Relaxed crystal structures

Cu2CTe3 (P3121), relaxed in r2SCAN+rVV10:
{"group": "P3_121", "cell": {"a": 11.702, "c": 3.831}, "sites": [["Cu", "6c", 0.1356, 0.563, 0.6385], ["C", "3a", 0.0001, 0, "1/3"], ["Te", "3b", 0.6058, 0, "5/6"], ["Te", "6c", 0.1829, 0.4436, 0.1355]]}

Cu2CTe3 (Imm2), relaxed in r2SCAN+rVV10:
{"group": "Imm2", "cell": {"a": 11.787, "b": 4.044, "c": 5.52}, "sites": [["C", "2a", 0, 0, 0], ["Cu", "4c", 0.3385, 0, 1.0104], ["Te", "2b", 0, 0.5, 0.213], ["Te", "4c", 0.1548, 0, 0.7772]]}

Cu2CTe3 (P-3m1), relaxed in r2SCAN+rVV10:
{"group": "P-3m1", "cell": {"a": 4.193, "c": 57.772}, "sites": [["C", "6g", 0.3334, 0, 0], ["Te", "2c", 0, 0, 0.0617], ["Te", "2d", "1/3", "2/3", 0.0933], ["Te", "2d", "2/3", "1/3", 0.1247], ["Te", "2c", 0, 0, 0.1785], ["Cu", "2d", "1/3", "2/3", 0.1915], ["Cu", "2c", 0, 0, 0.223], ["Te", "2d", "1/3", "2/3", 0.2384], ["Te", "2d", "1/3", "2/3", 0.2884], ["Cu", "2d", "2/3", "1/3", 0.3038], ["Cu", "2d", "1/3", "2/3", 0.3353], ["Te", "2d", "2/3", "1/3", 0.3481], ["Te", "2d", "2/3", "1/3", 0.4152], ["Cu", "2c", 0, 0, 0.4281], ["Cu", "2d", "2/3", "1/3", 0.4595], ["Te", "2c", 0, 0, 0.475]]}

CuTe (P63/mmc), no spin, relaxed in r2SCAN+rVV10:
{"group": "P6_3/mmc", "cell": {"a": 3.839, "c": 16.02}, "sites": [["Cu", "4f", "1/3", "2/3", 0.0403], ["Te", "4f", "1/3", "2/3", 0.622]]}

Cu2CTe3 (P21/m), relaxed in r2SCAN+rVV10:
{"group": "P2_1/m", "cell": {"a": 7.437, "b": 4.154, "c": 52.266, "beta": 89.33}, "sites": [["C", "4f", 0.25, 0.0824, 0.5], ["C", "4f", 0.5834, 0.0825, 0.5], ["C", "4f", 0.9167, 0.0825, 0.5], ["Te", "2e", 0.36, 0.25, 0.0268], ["Te", "2e", 0.8181, 0.75, 0.0277], ["Cu", "2e", 0.1749, 0.75, 0.0425], ["Cu", "2e", 0.0154, 0.25, 0.0184], ["Te", "2e", 0.5351, 0.25, 0.0829], ["Te", "2e", 0.976, 0.75, 0.0854], ["Cu", "2e", 0.3298, 0.75, 0.0915], ["Cu", "2e", 0.1728, 0.25, 0.0721], ["Te", "2e", 0.683, 0.25, 0.138], ["Te", "2e", 0.1471, 0.75, 0.1383], ["Cu", "2e", 0.4937, 0.75, 0.151], ["Cu", "2e", 0.3343, 0.25, 0.1247], ["Te", "2e", 0.8743, 0.25, 0.1945], ["Te", "2e", 0.3288, 0.75, 0.1958], ["Cu", "2e", 0.6852, 0.75, 0.2088], ["Cu", "2e", 0.5275, 0.25, 0.1856], ["Te", "2e", 0.0449, 0.25, 0.251], ["Te", "2e", 0.4877, 0.75, 0.2524], ["Cu", "2e", 0.8402, 0.75, 0.2598], ["Cu", "2e", 0.6868, 0.25, 0.2393], ["Te", "2e", 0.1792, 0.25, 0.3044], ["Te", "2e", 0.6348, 0.75, 0.3055], ["Cu", "2e", -0.0167, 0.75, 0.3123], ["Cu", "2e", 0.8281, 0.25, 0.2932], ["Te", "2e", 0.9382, 0.75, 0.3628], ["Te", "2e", 0.437, 0.25, 0.3624], ["Te", "2e", 0.2656, 0.75, 0.3975], ["Te", "2e", 0.7602, 0.25, 0.3976], ["Te", "2e", 0.5903, 0.75, 0.4321], ["Te", "2e", 0.0921, 0.25, 0.432]]}

Cu2CTe3 (P1), relaxed in r2SCAN+rVV10:
{"group": "P1", "cell": {"a": 7.44, "b": 4.157, "c": 51.995, "alpha": 89.46, "beta": 90.18, "gamma": 90}, "sites": [["C", "1a", 0.25, 0.083, 0.623], ["C", "1a", 0.5833, 0.0832, 0.623], ["C", "1a", 0.9167, 0.083, 0.623], ["C", "1a", 0.25, 0.4181, 0.6229], ["C", "1a", 0.5833, 0.4181, 0.623], ["C", "1a", 0.9167, 0.4181, 0.6231], ["C", "1a", 0.75, 0.583, 0.623], ["C", "1a", 0.4167, 0.5831, 0.623], ["C", "1a", 0.0833, 0.5831, 0.623], ["C", "1a", 0.75, 0.9181, 0.623], ["C", "1a", 0.4167, 0.9181, 0.623], ["C", "1a", 0.0833, 0.9181, 0.6231], ["Te", "1a", 0.3261, 0.3206, 0.0244], ["Te", "1a", 0.7859, 0.8205, 0.0252], ["Cu", "1a", 0.1433, 0.8187, 0.0402], ["Cu", "1a", -0.019, 0.3216, 0.0156], ["Te", "1a", 0.5078, 0.3139, 0.0805], ["Te", "1a", 0.9483, 0.8137, 0.0831], ["Cu", "1a", 0.3036, 0.8129, 0.0894], ["Cu", "1a", 0.1451, 0.3152, 0.0703], ["Te", "1a", 0.6609, 0.3074, 0.1361], ["Te", "1a", 0.1253, 0.8073, 0.1365], ["Cu", "1a", 0.4727, 0.8059, 0.1489], ["Cu", "1a", 0.31, 0.309, 0.1224], ["Te", "1a", 0.8566, 0.3007, 0.1928], ["Te", "1a", 0.3118, 0.8006, 0.1939], ["Cu", "1a", 0.6695, 0.799, 0.2072], ["Cu", "1a", 0.5094, 0.3017, 0.1839], ["Te", "1a", 0.0338, 0.294, 0.2495], ["Te", "1a", 0.4765, 0.7938, 0.251], ["Cu", "1a", 0.8303, 0.7929, 0.2583], ["Cu", "1a", 0.6742, 0.2954, 0.2379], ["Te", "1a", 0.1737, 0.2876, 0.3033], ["Te", "1a", 0.6293, 0.7875, 0.3042], ["Cu", "1a", 0.9785, 0.7867, 0.3109], ["Cu", "1a", 0.8212, 0.289, 0.2917], ["Te", "1a", 0.6008, 0.827, 0.9706], ["Te", "1a", 0.1435, 0.3271, 0.9695], ["Cu", "1a", 0.7845, 0.3289, 0.9547], ["Cu", "1a", 0.9465, 0.8261, 0.9785], ["Te", "1a", 0.4211, 0.8337, 0.9139], ["Te", "1a", -0.0208, 0.3339, 0.9114], ["Cu", "1a", 0.626, 0.3347, 0.9058], ["Cu", "1a", 0.7858, 0.8323, 0.9254], ["Te", "1a", 0.2681, 0.8402, 0.8587], ["Te", "1a", 0.8024, 0.3403, 0.8586], ["Cu", "1a", 0.454, 0.3418, 0.8451], ["Cu", "1a", 0.6167, 0.8387, 0.8719], ["Te", "1a", 0.0658, 0.8471, 0.8018], ["Te", "1a", 0.6128, 0.3471, 0.8001], ["Cu", "1a", 0.2552, 0.3487, 0.7877], ["Cu", "1a", 0.4148, 0.8459, 0.8103], ["Te", "1a", 0.8939, 0.8537, 0.7452], ["Te", "1a", 0.45, 0.354, 0.7433], ["Cu", "1a", 0.0983, 0.3546, 0.7379], ["Cu", "1a", 0.2565, 0.8523, 0.7577], ["Te", "1a", 0.7497, 0.8607, 0.6912], ["Te", "1a", 0.294, 0.3604, 0.6903], ["Cu", "1a", -0.0571, 0.3608, 0.6905], ["Cu", "1a", 0.1066, 0.8593, 0.7019], ["Te", "1a", 0.9351, 0.7805, 0.3615], ["Te", "1a", 0.4332, 0.2806, 0.3609], ["Te", "1a", 0.2674, 0.7764, 0.3964], ["Te", "1a", 0.7616, 0.2763, 0.3965], ["Te", "1a", 0.0965, 0.2723, 0.4316], ["Te", "1a", 0.5952, 0.7723, 0.4317], ["Te", "1a", 0.9143, 0.7661, 0.485], ["Te", "1a", 0.4141, 0.2661, 0.485], ["Te", "1a", 0.2421, 0.7619, 0.5201], ["Te", "1a", 0.7416, 0.2619, 0.52], ["Te", "1a", 0.076, 0.2579, 0.5547], ["Te", "1a", 0.5757, 0.7579, 0.5547]]}

Cu2Te3 (P21/m), no spin, relaxed in r2SCAN+rVV10:
{"group": "P2_1/m", "cell": {"a": 7.04, "b": 4.277, "c": 10.513, "beta": 52.34}, "sites": [["Te", "2e", 0.4049, 0.25, -0.0945], ["Te", "2e", 0.7439, 0.75, 0.2973], ["Cu", "2e", 0.2022, 0.75, 0.0714], ["Cu", "2e", 0.9966, 0.25, 0.2188], ["Te", "2e", 0.8539, 0.75, 0.6095]]}

Cu2CTe3 (P21/m), relaxed in r2SCAN+rVV10:
{"group": "P2_1/m", "cell": {"a": 7.435, "b": 4.155, "c": 52.832, "beta": 88.85}, "sites": [["C", "4f", 0.2499, 0.0826, 0.5], ["C", "4f", 0.5834, 0.0823, 0.5], ["C", "4f", 0.9167, 0.0824, 0.5], ["Te", "2e", 0.2879, 0.25, 0.0235], ["Te", "2e", 0.7742, 0.75, 0.0279], ["Cu", "2e", 0.112, 0.75, 0.0396], ["Te", "2e", 0.4916, 0.25, 0.0832], ["Te", "2e", 0.945, 0.75, 0.0837], ["Cu", "2e", 0.2898, 0.75, 0.0917], ["Cu", "2e", 0.1375, 0.25, 0.0708], ["Te", "2e", 0.663, 0.25, 0.1349], ["Te", "2e", 0.1238, 0.75, 0.1384], ["Cu", "2e", 0.4803, 0.75, 0.1515], ["Cu", "2e", 0.3173, 0.25, 0.1284], ["Te", "2e", 0.8405, 0.25, 0.1923], ["Te", "2e", 0.2861, 0.75, 0.1945], ["Cu", "2e", 0.6362, 0.75, 0.1999], ["Cu", "2e", 0.4819, 0.25, 0.1804], ["Te", "2e", -0.0067, 0.25, 0.2463], ["Te", "2e", 0.4574, 0.75, 0.2471], ["Cu", "2e", 0.8021, 0.75, 0.2605], ["Cu", "2e", 0.647, 0.25, 0.2348], ["Te", "2e", 0.1926, 0.25, 0.3008], ["Te", "2e", 0.6314, 0.75, 0.3055], ["Cu", "2e", -0.0118, 0.75, 0.3069], ["Cu", "2e", 0.8202, 0.25, 0.2915], ["Cu", "2e", -0.0406, 0.25, 0.3363], ["Te", "2e", 0.8728, 0.75, 0.3622], ["Te", "2e", 0.3672, 0.25, 0.3631], ["Te", "2e", 0.1772, 0.75, 0.3982], ["Te", "2e", 0.6587, 0.25, 0.3999], ["Te", "2e", 0.5322, 0.75, 0.4339], ["Te", "2e", 0.0326, 0.25, 0.4326]]}

Cu2CTe3 (C2/m), relaxed in r2SCAN+rVV10:
{"group": "C2/m", "cell": {"a": 7.384, "b": 4.209, "c": 53.586, "beta": 90.41}, "sites": [["Cu", "4i", 0.0476, 0, 0.5419], ["Cu", "4i", 0.1553, 0, 0.8186], ["Cu", "4i", 0.17, 0, 0.6793], ["Cu", "4i", 0.1917, 0, 0.2568], ["Cu", "4i", 0.3203, 0, 0.3488], ["Cu", "4i", 0.4382, 0, 0.4319], ["C", "4g", 0, 0.1669, 0], ["C", "8j", 0.1667, 0.333, 0], ["Te", "4i", 0.0255, 0, 0.634], ["Te", "4i", 0.1566, 0, 0.8665], ["Te", "4i", 0.1656, 0, 0.3045], ["Te", "4i", 0.1734, 0, 0.0994], ["Te", "4i", 0.2187, 0, 0.5855], ["Te", "4i", 0.3877, 0, 0.5254], ["Te", "4i", 0.4789, 0, 0.7551], ["Te", "4i", 0.4859, 0, 0.8074], ["Te", "4i", 0.497, 0, 0.934]]}

CuTe (C2/m), no spin, relaxed in r2SCAN+rVV10:
{"group": "C2/m", "cell": {"a": 7.549, "b": 4.092, "c": 6.539, "beta": 114.96}, "sites": [["Te", "4i", 0.0126, 0, 0.2701], ["Cu", "4i", 0.2919, 0, 0.1242]]}
